Relaxed structures: NbSb on amorphous SiO2

The learned potential PET-MAD made the oxide and the electrode by melting and quenching. DFT then relaxed the atoms toward forces of 0.1 eV/Å.

A periodic stack of oxide and electrode (Nb26O68Sb26Si34), relaxed in r2SCAN:
154
Lattice="10.5 0 0 0 10.5 0 0 0 26.278" pbc="T T T"
Si 5.389 1.016 0.055
Si 2.241 7.24 0.151
O 6.528 7.637 0.215
O 1.761 5.689 0.266
O 3.984 1.709 0.403
Si 5.053 8.373 0.366
O 9.01 8.777 0.363
O 8.296 3.122 0.578
Si 2.767 2.511 1.095
Si 7.912 7.852 1.083
O 6.476 1.3 1.209
O 1.83 8.204 1.395
O 8.72 6.525 1.626
Si 7.808 2.039 1.756
O 1.762 1.548 1.911
O 4.705 8.521 1.93
O 8.911 0.891 2.14
O 3.379 3.601 2.143
O 7.374 8.59 2.407
Si 1.577 8.797 2.91
O -0.001 9.303 2.91
Si 5.868 8.697 2.998
O 7.397 2.72 3.186
Si 9.013 6.157 3.176
Si 9.575 0.077 3.411
Si 1.732 1.159 3.486
O 2.357 10.135 3.466
O 10.201 5.079 3.649
O 5.837 10.142 3.689
Si 3.514 3.573 3.769
O 2.18 7.589 3.833
O 7.628 5.668 3.868
O 5.627 7.483 4.004
O 0.208 1.079 4.056
O 5.015 3.184 4.201
O 2.551 2.333 4.274
O 3.184 5.069 4.336
O 9.64 7.269 4.254
O 8.403 10.197 4.507
Si 6.523 2.754 4.571
Si 2.72 6.518 4.934
Si 6.824 10.306 4.977
Si 10.335 5.992 5.07
O 6.575 1.346 5.41
Si 7.595 5.378 5.482
O 7.106 3.849 5.617
Si 5.561 7.569 5.606
O 1.297 6.176 5.727
O 3.953 7.173 5.845
O 6.247 9.068 5.957
O 9.132 5.509 6.083
O 6.546 6.411 6.191
Sb 1.221 3.309 8.093
Sb 10.299 0.19 8.259
Sb 2.487 9.198 8.414
Sb 8.469 2.764 8.525
Sb 3.892 2.573 8.551
Sb 6.699 0.688 9.314
Sb 1.151 6.227 9.627
Sb 5.283 5.03 9.727
Sb 9.276 8.285 9.692
Nb 1.657 1.301 10.134
Nb 4.128 10.384 10.224
Nb 3.613 7.362 10.518
Nb 9.088 0.621 10.821
Nb 2.505 3.979 10.798
Nb 7.533 3.436 11.096
Nb 1.144 9.144 11.181
Sb 5.98 8.623 11.462
Sb 10.376 3.01 11.558
Sb 8.305 5.965 12.098
Nb 6.163 1.038 12.15
Nb 4.895 3.958 12.306
Sb 3.341 1.46 12.402
Nb 0.53 6.851 12.411
Nb 8.635 8.901 12.378
Sb 3.114 5.995 12.841
Nb 3.472 9.048 12.826
Nb 0.6 0.576 13.098
Nb 8.221 1.584 13.407
Nb 5.723 6.804 13.668
Nb 1.934 3.384 13.887
Nb 6.912 4.198 13.853
Nb 9.667 4.067 14.067
Nb 6.089 9.614 14.316
Nb 0.864 8.769 14.603
Nb 4.982 2.292 14.651
Nb 8.587 6.988 14.804
Nb 2.899 0.282 15.042
Sb 8.918 9.954 14.951
Sb 0.978 5.936 15.148
Nb 3.967 5.104 15.32
Nb 0.077 1.833 15.572
Sb 3.91 8.062 15.619
Sb 7.699 2.491 16.134
Sb 6.484 5.49 16.435
Sb 2.815 2.886 16.574
Nb 9.193 4.813 16.651
Sb 5.176 0.543 16.875
Sb 6.9 8.413 16.905
Sb 1.239 10.233 17.242
Sb 9.84 7.789 17.295
Sb 0.336 2.876 18.249
Sb 10.463 5.501 19.09
O 3.329 9.432 20.072
O 3.336 1.795 20.232
O 4.627 4.295 20.24
O 7.852 0.171 20.361
O 4.99 7.05 20.388
O 9.945 8.858 20.548
O 5.801 2.012 20.805
Si 4.518 8.569 20.816
Si 2.957 0.346 20.865
Si 4.395 2.829 20.944
O 5.618 9.781 20.863
O 1.351 0.297 21.027
Si 6.506 0.62 21.176
Si 4.906 5.603 21.202
Si 8.605 9.53 21.24
Si 0.38 9.682 21.648
O 7.546 8.476 21.893
O 6.211 5.152 22.138
O 3.628 5.67 22.216
O 3.723 0.346 22.329
O 3.966 8.298 22.321
O 9.547 10.325 22.354
O 3.855 3.131 22.468
O 7.052 0.852 22.7
O 1.17 8.764 22.703
Si 3.566 4.495 23.344
Si 4.115 9.579 23.296
Si 6.945 8.362 23.421
O 5.697 9.415 23.73
Si 6.284 5.36 23.797
O 6.283 6.969 23.818
O 2.148 4.562 24.128
Si 7.395 1.355 24.198
O 8.394 2.629 24.201
O 8.328 8.497 24.236
O 4.866 4.734 24.333
Si 1.427 9.021 24.284
O 2.939 9.645 24.427
O 7.519 4.877 24.772
O 5.971 1.635 24.942
O 0.169 9.86 24.885
O 1.434 7.641 25.083
O 8.191 0.332 25.17
Si 9.11 9.519 25.21
Si 8.617 3.765 25.349
O 10.162 4.354 25.332
Si 1.3 4.476 25.536
O 3.84 7.455 26.081
O 1.839 3.134 26.227
O 5.161 9.917 26.169

A periodic stack of oxide and electrode (Nb26O68Sb26Si34), relaxed in r2SCAN:
154
Lattice="10.5 0 0 0 10.5 0 0 0 27.4403" pbc="T T T"
O 1.401 6.068 0.082
O 3.598 0.194 0.305
O 2.626 3.759 0.784
O 5.226 8.7 1.016
O 9.979 7.696 1.161
Si 6.617 7.903 1.167
Si 0.464 6.429 1.365
O 7.763 8.985 1.501
Si 4.203 9.844 1.513
O 10.148 5.041 1.591
O 1.632 1.494 2.032
O 9.999 10.232 2.049
Si 9.244 8.801 2.113
O 2.933 9.025 2.11
Si 2.37 2.956 2.192
O 6.451 6.747 2.326
O 4.942 0.449 2.45
O 9.821 2.449 2.498
O 1.364 6.897 2.643
Si 0.185 1.061 2.686
Si 10.29 3.98 2.816
O 3.747 2.707 2.996
O 3.881 6.678 3.016
O 1.39 3.86 3.125
Si 2.654 7.754 3.071
Si 5.368 7.069 3.482
O 9.026 8.197 3.611
Si 4.488 1.423 3.651
O 5.469 8.712 3.759
O 9.498 4.728 3.977
O 0.442 0.601 4.235
O 5.711 2.038 4.536
O 2.523 8.427 4.539
O 3.537 0.533 4.612
O 8.451 2.071 4.707
O 7.178 4.318 5.143
O 5.643 6.768 5.079
Si 6.997 2.676 5.229
Si 8.778 8.124 5.215
Si 8.708 4.928 5.358
Si 5.76 8.413 5.358
Si 3.112 9.682 5.402
O 8.794 6.538 5.696
O 7.314 8.735 5.694
Si 0.317 10.486 5.733
O 9.916 9.123 5.817
O 4.499 9.119 6.134
Si 9.007 2.285 6.268
O 1.818 10.139 6.293
O 9.453 3.876 6.409
O 10.132 1.192 6.628
O 7.415 2.237 6.794
Sb 6.102 9.494 8.866
Sb 9.002 9.694 9.025
Sb 1.187 6.481 9.136
Sb 8.135 4.427 9.508
Sb 5.111 5.715 9.512
Nb 7.575 7.187 9.595
Sb 2.821 8.817 10.004
Sb 1.412 3.758 10.259
Sb 5.967 2.657 10.954
Nb 10.432 8.402 10.985
Nb 4.863 0.149 11.126
Nb 9.943 5.64 11.256
Nb 5.42 7.986 11.29
Nb 3.07 6.112 11.516
Nb 7.421 10.226 11.451
Nb 6.561 5.232 12.029
Sb 0.802 0.377 12.152
Nb 2.801 2.188 12.187
Sb 8.08 7.582 12.332
Nb 3.14 8.88 12.863
Nb 1.328 4.214 13.114
Sb 0.938 7.077 13.207
Sb 4.422 4.076 13.505
Sb 8.945 4.279 13.451
Sb 7.875 1.337 13.653
Nb 9.675 9.346 13.849
Sb 5.255 7.055 13.859
Sb 4.268 0.669 14.051
Nb 6.634 9.416 14.19
Nb 10.454 2.037 14.497
Nb 2.873 6.122 14.898
Nb 1.613 0.038 15.046
Nb 6.77 4.863 15.095
Nb 2.601 2.898 15.298
Nb 6.09 1.736 15.792
Nb 3.689 8.849 15.762
Sb 8.486 7.636 15.915
Nb 0.792 7.828 15.947
Sb 0.666 4.833 16.104
Nb 9.046 10.44 16.16
Nb 4.691 4.327 16.532
Nb 5.796 7.088 16.556
Sb 8.425 2.94 16.692
Nb 3.671 1.036 17.015
Nb 0.586 2.178 17.192
Sb 6.083 9.834 17.231
Sb 3.198 6.74 17.705
Sb 1.318 9.888 17.828
Sb 7.024 5.247 18.159
Sb 2.814 3.407 18.333
Sb 5.704 2.557 18.584
Sb 9.149 0.904 18.758
O 0.264 3.139 20.468
O 2.524 2.038 21.324
O 4.958 0.744 21.425
O 6.109 5.522 21.364
O 0.371 0.558 21.639
Si 0.935 2.077 21.573
O 0.084 8.286 21.59
Si 10.232 4.104 21.709
O 8.618 4.183 21.651
O 0.289 5.62 21.919
Si 3.983 1.973 21.98
O 4.72 3.387 22.004
Si 7.565 5.327 22.131
O 8.422 6.699 22.159
Si 10.023 6.974 22.387
Si 0.234 9.673 22.468
Si 5.336 4.74 22.615
O 0.442 3.078 22.795
Si 4.92 0.069 22.926
O 4.178 9.134 23.026
O 9.345 9.664 23.343
O 1.553 9.501 23.394
O 3.887 1.27 23.463
O 6.772 4.689 23.45
O 4.166 5.407 23.479
O 6.3 0.146 23.758
O 10.166 7.321 23.994
Si 2.91 8.931 24.053
O 2.78 7.372 24.453
Si 9.208 8.54 24.542
O 10.443 1.429 24.807
Si 3.854 6.221 24.849
O 7.772 7.821 24.75
O 5.245 6.943 25.274
Si 6.406 0.321 25.384
O 3.281 9.761 25.373
O 7.872 0.916 25.77
Si 6.52 7.788 25.783
O 9.62 9.457 25.835
Si 9.473 0.6 25.879
O 5.121 1.177 25.894
O 2.4 1.649 25.995
Si 0.852 2.102 26.036
O 3.245 5.199 25.964
O 6.188 9.352 26.015
Si 3.61 0.604 26.208
O 0.962 3.719 26.219
Si 2.066 4.678 26.98
O 10.32 1.324 27.116
O 6.951 7.164 27.21

A periodic stack of oxide and electrode (Nb26O68Sb26Si34), relaxed in r2SCAN:
154
Lattice="10.5 0 0 0 10.5 0 0 0 27.543" pbc="T T T"
Si 3.795 5.218 0.207
Si 2.562 9.438 0.526
O 2.227 5.387 0.64
Si 1.205 6.658 0.624
O 1.422 1.919 0.689
O 2.038 7.988 0.964
O 7.165 8.243 1.175
O 4.633 4.402 1.361
Si 4.764 2.77 1.513
O 0.01 6.579 1.701
O 2.598 10.383 1.837
Si 2.104 1.415 2.087
O 6.029 2.139 2.299
O 3.43 2.311 2.317
O 7.845 0.091 2.442
Si 7.57 8.965 2.545
O 8.902 8.182 3.147
Si 7.09 1.329 3.216
Si 10.089 7.038 3.186
O 1.054 1.512 3.323
O 6.142 8.853 3.346
O 8.024 2.479 3.862
O 9.618 5.677 3.92
O 0.981 7.458 3.979
O 6.41 0.591 4.514
Si 5.438 9.79 4.466
O 3.942 10.491 4.47
O 0.813 3.649 4.792
Si 0.744 2.012 4.854
O 5.285 4.564 5.116
Si 10.272 4.856 5.159
O 3.007 5.8 5.153
Si 1.739 6.854 5.298
Si 8.402 2.702 5.436
O 9.75 1.701 5.508
O 1.922 1.303 5.742
O 5.295 8.727 5.682
O 8.988 4.157 5.827
Si 3.439 0.733 5.867
O 0.598 5.953 6.045
O 2.433 8.116 6.034
O 4.422 2.013 6.118
Si 4.303 5.503 6.09
O 6.939 2.727 6.24
Si 5.408 3.291 6.197
Si 3.942 8.475 6.561
O 4.45 6.884 7.026
O 3.627 10.053 7.022
O 4.567 4.337 7.293
Sb 7.72 5.509 8.422
Sb 9.432 7.811 8.868
Sb 8.779 2.516 9.117
Nb 5.099 5.647 9.245
Sb 1.204 3.081 9.472
Sb 2.352 6.133 10.077
Nb 9.899 5.114 10.198
Sb 5.262 8.269 10.244
Sb 0.942 10.123 10.234
Sb 4.449 3.266 10.465
Nb 7.576 6.816 10.996
Nb 8.742 9.651 11.081
Nb 7.28 4.149 11.274
Nb 0.248 7.449 11.421
Nb 9.895 1.933 11.562
Nb 2.276 1.71 11.653
Nb 2.937 8.583 11.847
Sb 7.088 1.288 11.984
Nb 4.544 5.81 11.988
Nb 1.94 4.347 12.467
Nb 6.223 9.224 12.73
Nb 9.692 5.181 13.029
Nb 0.762 9.745 13.078
Nb 5.095 3.203 13.208
Sb 8.677 7.923 13.238
Sb 3.873 0.238 13.341
Nb 1.878 6.911 13.699
Nb 8.157 3.062 13.925
Nb 6.821 5.621 13.919
Sb 0.594 2.045 14.034
Nb 8.867 0.176 14.181
Sb 4.634 7.537 14.24
Nb 6.189 1.061 14.772
Nb 3.195 2.298 15.067
Nb 3.865 5.065 15.11
Sb 0.965 4.879 15.415
Nb 9.542 7.407 15.668
Sb 7.026 9.047 15.747
Sb 1.504 8.929 15.8
Nb 6.003 3.584 16.064
Nb 8.695 4.843 16.12
Sb 8.511 2.028 16.518
Nb 6.222 6.578 16.738
Sb 4.781 0.916 17.259
Sb 9.671 9.808 17.306
Sb 3.428 6.908 17.411
Sb 1.954 1.368 17.451
Sb 3.624 3.738 17.696
Sb 8.843 6.817 18.375
Sb 7.01 4.436 18.655
Sb 6.643 8.657 18.834
Sb 5.167 6.374 19.638
O 8.831 1.29 20.407
O 0.711 2.331 20.917
O 0.789 10.165 20.924
Si 10.328 0.981 21.121
O 1.371 7.41 21.238
O 1.948 4.697 21.582
O 6.935 10.486 21.758
Si 8.067 1.153 21.881
Si 1.06 8.876 21.919
Si 1.197 3.323 22.088
Si 1.923 6.21 22.218
O 9.547 0.849 22.577
O 10.137 8.706 22.644
O 3.385 6.719 22.74
O 7.376 2.256 22.889
O 5.036 8.821 22.868
O 2.345 9.108 22.933
O 10.435 3.817 23.014
O 2.105 2.396 23.084
Si 6.332 9.752 23.094
Si 3.633 8.19 23.411
O 0.947 6.142 23.528
O 7.624 8.952 23.648
Si 9.219 8.848 23.94
O 5.919 0.449 24.123
Si 0.378 4.796 24.242
Si 6.792 1.811 24.361
Si 2.077 2.558 24.702
O 9.385 7.488 24.736
O 9.726 10.046 24.897
O 1.649 4.102 24.983
O 3.737 8.017 25.03
O 5.922 2.949 25.104
O 3.504 2.114 25.274
O 9.689 5.054 25.306
O 7.963 1.437 25.403
O 1.006 1.679 25.514
Si 8.84 0.256 26.043
Si 9.578 6.532 25.978
Si 4.636 2.909 26.086
O 6.089 8.043 26.22
O 4.064 4.386 26.386
Si 4.506 7.996 26.463
O 0.487 6.79 26.729
O 8.02 9.571 26.735
O 8.319 6.815 26.944
Si 0.837 1.054 26.987
O 1.545 10.099 27.005
Si 7.408 8.15 27.137
O 9.752 0.9 27.202
O 4.301 6.697 27.4
O 4.006 9.26 27.356
O 4.884 2.194 27.529

A periodic stack of oxide and electrode (Nb26O68Sb26Si34), relaxed in r2SCAN:
154
Lattice="10.5 0 0 0 10.5 0 0 0 26.7251" pbc="T T T"
Si 8.071 4.697 0.296
O 6.798 5.699 0.253
Si 5.263 6.121 0.573
O 3.414 2.763 0.827
O 0.858 3.524 0.751
O 9.439 5.425 0.762
O 9.381 10.243 1.177
O 7.852 3.473 1.342
O 1.44 6.032 1.345
Si 0.298 4.883 1.447
O 5.118 7.513 1.395
Si 4.099 8.768 1.408
O 4.663 4.979 1.536
Si 4.266 3.491 1.98
O 2.663 8.302 1.984
O 0.003 8.073 2.119
O 5.596 2.604 2.199
Si 1.431 7.331 2.324
O 4.712 9.939 2.328
Si 9.85 9.487 2.53
Si 7.091 2.994 2.691
O 0.014 4.677 3.038
O 3.302 3.632 3.267
O 8.509 9.42 3.43
O 0.507 10.194 3.416
O 7.933 1.824 3.485
O 6.903 4.184 3.791
O 7.781 6.893 3.809
O 1.19 2.082 3.947
O 1.452 6.756 3.85
Si 4.994 10.096 3.894
O 5.43 1.098 4.315
Si 7.59 8.449 4.312
Si 2.321 3.139 4.438
Si 0.601 5.458 4.35
O 6.085 9 4.358
Si 0.663 0.718 4.653
O 3.595 9.976 4.706
Si 8.364 1.663 5.076
O 1.594 4.423 5.11
O 9.72 0.89 5.313
O 9.87 5.918 5.293
Si 8.371 6.508 5.318
Si 7.096 4.033 5.401
O 3.202 2.269 5.471
O 8.462 3.182 5.642
Si 3.219 0.657 5.779
O 8.21 8.073 5.81
O 1.632 0.312 5.918
Si 5.738 1.507 5.873
O 7.247 0.918 6.022
O 5.861 3.135 5.989
O 7.326 5.49 6.039
O 4.573 0.735 6.755
Sb 3.86 6.443 7.776
Sb 4.834 3.428 9.099
Sb 9.242 5.717 9.089
Sb 6.799 8.748 9.374
Sb 1.229 2.291 9.59
Nb 2.558 4.959 9.739
Sb 8.678 1.781 9.905
Sb 2.973 8.028 10.015
Nb 5.391 6.209 10.234
Nb 5.948 0.983 10.271
Nb 7.207 4.147 10.54
Sb 10.436 9.277 10.506
Nb 3.283 0.842 11.11
Nb 0.672 6.618 11.053
Nb 9.92 4.051 11.32
Nb 8.237 7.041 11.374
Nb 5.179 8.561 11.71
Nb 7.823 10.122 11.68
Nb 4.471 3.359 11.896
Nb 1.823 3.748 12.021
Nb 0.147 1.105 12.172
Nb 3.244 6.272 12.408
Nb 7.432 2.4 12.497
Nb 2.17 9.029 12.82
Nb 5.776 5.509 12.997
Nb 5.085 0.299 13.056
Nb 9.847 8.735 13.242
Sb 8.387 4.851 13.518
Nb 0.44 5.931 13.562
Sb 7.089 8.2 13.669
Nb 2.646 1.724 13.821
Sb 8.634 0.655 14.225
Nb 0.035 2.879 14.331
Sb 5.349 2.79 14.499
Nb 3.058 4.548 14.724
Nb 4.63 7.593 14.799
Nb 1.917 7.678 15.249
Sb 3.493 10.04 15.277
Nb 0.577 10.483 15.353
Sb 9.575 7.737 15.832
Sb 5.953 5.311 16.109
Sb 0.653 5.059 16.319
Sb 2.034 2.385 16.565
Sb 6.225 8.802 16.978
Sb 6.383 1.248 17.124
Sb 9.376 2.229 17.104
Sb 3.497 6.222 17.195
Sb 1.665 9.165 17.801
Sb 9.463 9.979 17.917
O 5.465 4.778 19.822
Sb 5.511 8.588 19.779
Sb 6 0.925 19.939
Sb 3.35 10.389 19.895
O 3.095 3.058 20.677
O 7.993 3.941 20.774
O 0.32 4.041 20.831
Si 4.219 4.297 20.833
O 2.927 5.34 21.043
Si 6.576 4.722 21.085
O 9.57 1.799 21.316
Si 1.897 4.05 21.309
Si 9.403 3.419 21.448
O 0.422 9.874 21.396
O 6.974 6.184 21.671
O 9.11 7.718 21.688
O 5.365 4.08 22.037
Si 10.256 0.663 22.227
Si 10.087 8.815 22.356
Si 7.919 7.086 22.619
O 1.792 3.753 22.898
O 9.212 3.732 23.02
O 9.27 10.11 23.037
O 0.751 1.337 23.311
O 7.261 8.37 23.352
O 0.454 8.015 23.465
O 2.759 5.934 23.765
O 8.507 6.157 23.797
Si 1.787 4.716 24.179
Si 9.211 4.779 24.251
O 3.869 8.21 24.277
O 5.589 10.216 24.439
O 0.262 5.087 24.588
Si 6.917 9.233 24.675
Si 1.013 0.851 24.843
O 1.659 9.877 24.802
Si 3.258 6.88 24.958
Si 0.91 8.45 24.969
Si 4.727 9.118 25.295
O 2.488 4.184 25.518
O 8.393 4.173 25.507
O 7.952 10.027 25.586
O 10.124 0.839 25.658
O 1.99 1.752 25.703
O 1.879 7.382 25.675
O 6.083 8.244 25.681
O 10.126 8.674 25.915
O 4.301 6.218 25.988
Si 9.38 10.065 26.301
Si 2.158 3.059 26.614
O 3.921 9.428 26.654

A periodic stack of oxide and electrode (Nb26O68Sb26Si34), relaxed in r2SCAN:
154
Lattice="10.5 0 0 0 10.5 0 0 0 27.531" pbc="T T T"
O 6.292 4.79 0.037
Si 1.335 6.438 0.199
O 1.931 2.148 0.379
Si 1.002 3.497 0.536
O 5.152 8.393 0.587
O 7.927 9.961 0.697
O 1.576 4.967 0.849
O 1.493 10.064 0.855
O 0.876 7.525 1.318
Si 6.215 5.511 1.468
O 7.449 6.635 1.587
O 10.403 3.29 1.722
O 4.726 6.109 1.707
Si 4.551 7.727 1.919
Si 1.584 8.857 1.942
Si 8.097 0.002 2.182
O 6.985 1.23 2.204
O 3.092 8.342 2.23
O 9.596 0.569 2.452
O 6.822 4.712 2.793
O 9.48 5.439 3.029
Si 7.946 5.936 3.007
Si 10.243 4.016 3.167
O 5.46 8.068 3.178
O 7.834 9.325 3.287
O 0.899 9.435 3.314
Si 6.185 1.482 3.562
Si 0.179 0.368 3.661
O 1.379 1.492 3.817
O 4.84 2.329 3.884
O 1.219 4.112 3.873
O 5.754 0.005 4.076
Si 6.769 8.331 4.059
O 9.357 3.106 4.16
O 7.621 6.938 4.229
O 7.26 1.981 4.654
Si 1.58 2.814 4.797
O 9.795 0.614 5.03
Si 4.379 2.17 5.478
Si 9.572 2.187 5.497
O 3.001 2.958 5.526
O 6.156 8.663 5.578
Si 5.638 10.199 5.679
O 4.25 0.572 5.942
O 0.522 2.695 6.026
Si 6.998 1.988 6.259
O 5.588 2.801 6.419
O 6.712 0.441 6.666
O 8.483 2.451 6.704
Sb 0.311 0.756 8.652
Sb 3.246 2.396 9.185
Sb 2.699 10.006 9.631
Sb 0.423 4.79 10.133
Sb 3.023 6.102 10.409
Sb 8.758 1.038 10.552
Sb 6.844 4.39 10.652
Nb 0.967 2.184 10.96
Sb 5.917 9.536 11.299
Nb 4.369 3.676 11.45
Nb 3.798 1.066 11.802
Nb 6.469 1.891 12.088
Nb 3.386 8.584 12.123
Nb 9.059 3.635 12.187
Sb 0.661 8.653 12.421
Nb 8.421 9.459 12.615
Nb 0.981 5.803 12.856
Sb 8.543 6.439 12.887
Sb 3.962 5.943 13.233
Sb 2.233 3.099 13.322
Sb 10.201 1.311 13.393
Nb 6.639 4.536 13.703
Nb 6.011 7.732 13.701
Nb 2.277 0.25 13.831
Nb 5.386 10.279 14.074
Nb 7.727 1.742 14.509
Nb 4.798 2.432 14.492
Nb 2.861 8.118 14.83
Nb 9.465 4.311 14.863
Nb 10.269 7.445 14.911
Sb 7.962 9.377 15.236
Nb 1.952 5.131 15.301
Nb 1.333 1.993 15.786
Nb 7.685 6.334 15.814
Nb 4.856 5.699 15.891
Sb 3.773 0.3 16.335
Sb 0.755 9.741 16.252
Nb 5.588 8.335 16.442
Nb 6.497 3.492 16.541
Nb 6.66 0.617 16.998
Sb 3.413 3.405 17.007
Sb 9.213 2.366 17.087
Sb 10.481 5.787 17.191
Sb 3.111 7.268 17.537
Nb 9.023 8.178 17.492
Nb 8.135 4.805 18.231
Sb 5.188 5.094 18.855
Sb 0.629 9.143 19.033
Sb 5.085 9.535 19.027
Sb 8.632 0.134 19.091
Sb 7.011 7.435 19.121
Sb 6.418 2.553 19.303
O 9.332 4.624 20.304
O 1.293 3.2 20.649
O 1.261 5.928 20.629
Si 0.425 4.546 20.903
O 2.493 0.788 21.598
O 2.555 8.389 21.693
Si 1.966 6.837 21.85
Si 1.596 2.148 21.891
Si 8.773 4.923 21.894
O 9.603 8.965 22.009
O 0.109 1.443 22.131
O 8.67 6.524 22.062
O 3.108 5.781 22.344
O 7.463 4.189 22.448
O 10.261 4.459 22.435
Si 2.402 9.869 22.456
Si 10.079 10.445 22.618
Si 9.697 7.544 22.819
O 0.726 7.018 22.852
O 2.377 3.187 22.975
O 4.891 3.966 23.251
Si 3.344 4.501 23.346
O 0.978 9.911 23.276
O 8.687 0.262 23.358
Si 6.444 3.666 23.636
O 3.456 10.072 23.665
O 6.789 2.084 23.871
Si 8.095 1.293 24.428
O 9.291 7.485 24.372
O 9.294 2.35 24.76
O 3.088 5.269 24.797
O 6.774 4.428 25.009
O 2.57 8.05 24.964
Si 3.036 9.624 25.173
Si 3.298 6.702 25.569
O 4.877 7.062 25.724
O 7.85 0.452 25.79
O 2.006 0.156 25.924
Si 9.417 7.138 25.945
O 4.391 9.651 26.04
O 6.842 8.647 26.158
Si 9.633 2.575 26.323
O 8.336 5.992 26.339
Si 7.461 4.636 26.454
O 0.318 6.523 26.475
Si 5.313 8.416 26.524
O 0.311 3.639 26.596
O 9.324 8.637 26.576
Si 8.028 9.601 26.683
O 8.291 3.299 26.911
O 10.247 1.168 26.956
O 2.796 6.713 27.108
Si 1.315 0.739 27.291

A periodic stack of oxide and electrode (Nb26O68Sb26Si34), relaxed in r2SCAN:
154
Lattice="10.5 0 0 0 10.5 0 0 0 25.2238" pbc="T T T"
Si 6.463 4.973 0.299
O 8.833 2.733 0.478
Si 3.726 6.101 0.453
O 2.831 4.774 0.788
Si 3.915 0.406 0.905
O 5.223 5.762 0.913
O 5.261 9.965 0.86
O 0.481 5.695 1.04
Si 0.212 7.289 0.971
O 9.094 7.47 1.009
O 7.844 10.141 0.954
O 2.641 9.977 1.245
O 0.765 3.014 1.276
O 3.272 7.407 1.257
O 7.666 5.147 1.378
Si 1.425 4.494 1.545
Si 9.781 2.505 1.773
Si 8.266 6.501 2.014
O 4.021 1.555 2.055
O 0.986 8.131 2.141
Si 2.549 8.593 2.063
O 9.652 0.943 2.301
Si 8.16 0.236 2.424
O 7.203 1.508 2.676
O 7.057 7.314 2.706
O 9.285 3.487 2.957
O 9.413 6.228 3.112
O 1.548 4.532 3.159
O 5.512 3.373 3.406
Si 4.32 2.202 3.529
O 3.332 8.925 3.463
O 7.813 9.647 3.6
O 3.312 6.424 3.894
Si 6.616 2.265 3.978
Si 7.169 8.196 4.059
O 2.936 2.602 4.263
O 5.351 1.304 4.494
Si 1.738 3.667 4.518
Si 3.999 7.83 4.478
Si 9.287 3.5 4.581
O 5.612 8.134 4.642
Si 9.529 6.451 4.698
O 7.878 2.694 4.933
O 0.314 2.947 4.918
O 0.588 6.845 5.034
O 8.317 7.521 5.048
Si 2.178 6.388 5.143
O 9.161 4.969 5.263
O 2.131 4.818 5.613
O 3.071 7.618 5.865
Sb 1.694 0.844 7.854
Sb 10.047 3.351 8.144
Sb 4.374 3.764 8.726
Sb 3.79 9.452 8.826
Sb 2.378 5.688 8.894
Sb 0.086 8.337 9.049
Sb 6.915 1.432 9.063
Nb 9.695 0.584 9.337
Sb 7.86 5.407 9.329
Nb 1.641 2.848 9.939
Sb 7.605 8.966 9.901
Nb 0.038 5.726 10.331
Nb 4.346 1.526 10.41
Nb 1.75 10.325 10.575
Nb 8.857 3.043 10.701
Nb 2.523 7.689 10.934
Nb 6.181 3.729 11.022
Sb 5.42 6.687 11.205
Nb 3.304 4.739 11.584
Nb 7.179 0.616 11.798
Nb 9.851 8.611 11.755
Sb 10.116 0.899 12.033
Nb 8.362 5.622 12.3
Sb 4.299 9.905 12.325
Sb 0.499 3.894 12.39
Nb 2.545 1.797 12.451
Nb 1.015 6.512 12.912
Nb 6.949 8.264 12.992
Nb 5.133 2.328 13.274
Nb 8.006 2.706 13.354
Nb 3.667 7.363 13.542
Nb 1.333 9.393 13.548
Nb 5.446 5.132 13.554
Nb 2.665 4.476 14.336
Nb 9.123 10.385 14.344
Sb 9.379 7.587 14.404
Nb 0.54 1.994 14.481
Sb 6.463 0.256 14.618
Nb 10.29 4.749 15.011
Sb 7.651 5.086 15.139
Sb 3.154 1.625 15.349
Sb 5.846 7.502 15.46
Nb 1.32 7.054 15.871
Sb 3.385 9.056 15.872
Sb 5.148 3.597 15.982
Sb 8.822 2.22 16.23
Sb 0.339 10.298 16.553
Nb 1.045 2.578 16.956
Sb 2.625 4.971 17.147
Sb 10.316 5.127 17.767
Sb 3.004 7.814 18.405
Sb 0.19 8.024 18.39
O 7.433 10.005 19.414
O 9.285 1.427 19.739
O 1.64 1.764 19.867
O 6.602 7.164 19.866
O 6.815 2.166 20.124
O 4.257 2.46 20.122
Si 7.819 0.899 20.262
Si 6.982 8.685 20.31
O 5.755 4.643 20.546
O 1.327 5.529 20.538
Si 0.13 1.786 20.563
Si 5.624 3.033 20.811
Si 2.932 1.996 20.912
Si 6.398 6.042 21.097
O 10.471 3.282 21.228
O 5.915 9.38 21.379
O 8.123 8.514 21.505
O 0.256 0.604 21.631
Si 1.213 4.265 21.619
O 3.014 7.174 21.703
O 2.475 3.276 21.807
O 7.825 5.597 21.757
Si 1.53 6.588 21.797
O 7.828 0.533 21.876
O 3.28 0.75 21.892
O 0.562 7.835 22.102
O 5.481 6.825 22.197
O 5.476 2.769 22.427
Si 7.235 9.589 22.394
Si 4.121 7.445 22.849
O 1.262 5.34 22.866
Si 0.19 0.401 23.213
O 7.852 2.78 23.26
Si 8.364 5.678 23.293
O 3.946 9.027 23.284
Si 3.183 10.477 23.326
Si 10.241 8.118 23.477
O 9.689 9.659 23.54
O 9.034 7.094 23.551
O 1.614 10.33 23.675
O 10.305 1.85 23.824
Si 6.348 2.551 23.778
O 9.446 4.541 23.785
O 6.901 9.217 23.922
Si 9.179 2.977 24.14
O 3.757 6.504 24.111
O 7.023 5.656 24.18
O 6.347 1.083 24.396
O 3.716 0.896 24.578
O 0.703 7.856 24.757
O 5.978 3.504 25.04
Si 6.586 10.209 25.18
